Relaxed structures: Cmcm ZrTe5(010) on P63/mmc Ru(0001)

2 cells of ZrTe5(010) on 18 of Ru(0001), with [100] along [11-20]; the film is strained by +2.5% and +0.8% in the plane and −0.9% along its normal. The learned potential PET-MAD placed the film on the substrate, for up to three pairs of terminations. DFT then relaxed up to 6 Å on each side of the interface, with the rest of the substrate held and the rest of the film rigid, and the same atoms of each slab alone.

The interface (108 Ru, 40 Te and 8 Zr atoms), relaxed in r2SCAN+rVV10:
156
Lattice="8.0975 0 0 0 14.0253 0 0 0 38.4" pbc="T T F"
Ru 0.001 1.557 6.967
Ru 2.7 1.557 6.967
Ru 5.399 1.557 6.967
Ru 1.35 3.895 6.967
Ru 4.05 3.895 6.967
Ru 6.749 3.895 6.967
Ru 0.001 6.232 6.967
Ru 2.7 6.232 6.967
Ru 5.399 6.232 6.967
Ru 1.35 8.57 6.967
Ru 4.05 8.57 6.967
Ru 6.749 8.57 6.967
Ru 0.001 10.907 6.967
Ru 2.7 10.907 6.967
Ru 5.399 10.907 6.967
Ru 1.35 13.245 6.967
Ru 4.05 13.245 6.967
Ru 6.749 13.245 6.967
Ru 1.35 0.779 9.02
Ru 4.049 0.779 9.02
Ru 6.748 0.779 9.02
Ru 0 3.117 9.02
Ru 2.699 3.117 9.02
Ru 5.399 3.117 9.02
Ru 1.35 5.455 9.02
Ru 4.049 5.455 9.02
Ru 6.748 5.455 9.02
Ru 0 7.792 9.02
Ru 2.699 7.792 9.02
Ru 5.399 7.792 9.02
Ru 1.35 10.13 9.02
Ru 4.049 10.13 9.02
Ru 6.748 10.13 9.02
Ru 0 12.467 9.02
Ru 2.699 12.467 9.02
Ru 5.399 12.467 9.02
Ru -0.001 1.557 11.171
Ru 2.699 1.557 11.171
Ru 5.398 1.557 11.171
Ru 1.349 3.895 11.171
Ru 4.048 3.895 11.171
Ru 6.747 3.895 11.171
Ru -0.001 6.232 11.171
Ru 2.699 6.232 11.171
Ru 5.398 6.232 11.171
Ru 1.349 8.57 11.171
Ru 4.048 8.57 11.171
Ru 6.747 8.57 11.171
Ru -0.001 10.907 11.171
Ru 2.699 10.907 11.171
Ru 5.398 10.907 11.171
Ru 1.349 13.245 11.171
Ru 4.048 13.245 11.171
Ru 6.747 13.245 11.171
Ru 1.35 0.761 13.314
Ru 4.043 0.755 13.321
Ru 6.752 0.751 13.322
Ru 0 3.097 13.322
Ru 2.699 3.098 13.325
Ru 5.396 3.097 13.33
Ru 1.351 5.444 13.344
Ru 4.043 5.441 13.329
Ru 6.747 5.441 13.315
Ru 0.005 7.77 13.321
Ru 2.692 7.768 13.323
Ru 5.391 7.772 13.317
Ru 1.351 10.119 13.337
Ru 4.051 10.128 13.325
Ru 6.746 10.134 13.318
Ru 2.701 12.45 13.33
Ru -0.001 12.45 13.329
Ru 5.4 12.451 13.355
Ru -0.001 1.541 15.441
Ru 2.702 1.55 15.442
Ru 5.405 1.527 15.415
Ru 1.349 3.885 15.432
Ru 4.046 3.904 15.44
Ru 6.751 3.91 15.43
Ru 5.397 6.21 15.443
Ru 1.359 8.581 15.45
Ru 4.022 8.586 15.406
Ru 6.754 8.592 15.379
Ru 1.353 13.252 15.444
Ru 2.708 6.217 15.494
Ru 8.092 6.214 15.461
Ru 0.013 10.9 15.461
Ru 2.696 10.901 15.463
Ru 5.401 10.913 15.474
Ru 4.063 13.236 15.477
Ru 6.741 13.234 15.488
Ru 5.409 3.091 17.434
Ru 8.077 7.827 17.414
Ru 5.397 7.851 17.374
Ru 1.356 0.774 17.477
Ru 4.059 0.795 17.492
Ru 6.755 0.796 17.505
Ru 2.71 3.101 17.467
Ru 8.065 3.097 17.455
Ru 2.693 7.811 17.489
Ru 4.048 10.114 17.507
Ru 6.771 10.101 17.493
Ru 0.044 12.462 17.507
Ru 2.684 12.471 17.506
Ru 4.059 5.433 17.599
Ru 1.351 5.457 17.614
Ru 6.745 5.451 17.558
Ru 1.378 10.136 17.575
Ru 5.417 12.453 17.709
Te 1.294 3.617 19.639
Te 5.39 6.831 19.645
Te 1.08 7.199 19.645
Te 5.44 10.576 19.735
Te 3.609 13.51 19.744
Te 7.222 13.46 19.763
Te 5.176 3.678 19.9
Te 1.423 10.476 20.36
Zr 3.12 5.616 20.944
Zr 7.365 5.296 21.129
Te 1.397 0.786 21.261
Te 3.192 8.588 21.858
Te 5.255 1.417 22.025
Te 6.995 8.031 22.384
Zr 5.406 12.519 22.475
Zr 1.356 12.267 22.633
Te 7.488 2.863 22.807
Te 3.005 3.512 22.924
Te 5.218 5.923 23.112
Te 1.244 5.745 23.22
Te 3.378 10.923 24.229
Te 7.427 10.923 24.229
Te 3.37 13.67 24.221
Te 7.419 13.67 24.221
Te 3.373 3.91 26.304
Te 7.422 3.91 26.304
Te 3.377 6.656 26.307
Te 7.425 6.656 26.307
Te 1.345 12.319 27.682
Te 5.394 12.319 27.682
Zr 1.352 5.282 27.995
Zr 5.401 5.282 27.995
Te 3.371 0.874 28.348
Te 7.42 0.874 28.348
Te 3.372 9.682 28.343
Te 7.421 9.682 28.343
Te 1.344 2.653 29.49
Te 5.393 2.653 29.49
Te 1.343 7.904 29.491
Te 5.392 7.904 29.491
Zr 3.369 12.294 29.874
Zr 7.418 12.294 29.874
Te 3.374 5.309 30.196
Te 7.423 5.309 30.196
Te 1.346 10.914 31.568
Te 5.395 10.914 31.568
Te 1.343 13.663 31.572
Te 5.391 13.663 31.572

The strained slab of Cmcm ZrTe5(010) alone (40 Te and 8 Zr atoms), relaxed in r2SCAN+rVV10:
48
Lattice="8.0975 0 0 0 14.0253 0 0 0 25.92" pbc="T T F"
Te 1.341 4.01 6.644
Te 5.39 4.009 6.644
Te 1.341 6.749 6.632
Te 5.389 6.75 6.632
Te 3.368 12.407 8.03
Te 7.417 12.407 8.03
Zr 3.366 5.387 8.327
Zr 7.414 5.387 8.327
Te 1.342 0.98 8.724
Te 5.39 0.98 8.725
Te 1.344 9.806 8.703
Te 5.392 9.805 8.704
Te 3.365 7.995 9.843
Te 7.415 7.995 9.844
Te 3.366 2.793 9.865
Te 7.416 2.793 9.865
Zr 1.345 12.4 10.235
Zr 5.393 12.4 10.235
Te 1.341 5.391 10.526
Te 5.39 5.391 10.527
Te 3.374 11.024 11.925
Te 7.423 11.024 11.925
Te 3.366 13.772 11.917
Te 7.415 13.772 11.917
Te 3.369 4.011 14
Te 7.417 4.011 14
Te 3.372 6.758 14.002
Te 7.421 6.758 14.002
Te 1.341 12.42 15.378
Te 5.39 12.42 15.378
Zr 1.348 5.384 15.691
Zr 5.396 5.384 15.691
Te 3.366 0.975 16.044
Te 7.415 0.975 16.044
Te 3.367 9.783 16.039
Te 7.416 9.783 16.039
Te 1.34 2.754 17.186
Te 5.388 2.754 17.186
Te 1.338 8.006 17.187
Te 5.387 8.006 17.187
Zr 3.364 12.396 17.57
Zr 7.413 12.396 17.57
Te 3.369 5.41 17.892
Te 7.418 5.41 17.892
Te 1.342 11.016 19.264
Te 5.39 11.016 19.264
Te 1.338 13.764 19.267
Te 5.387 13.764 19.267
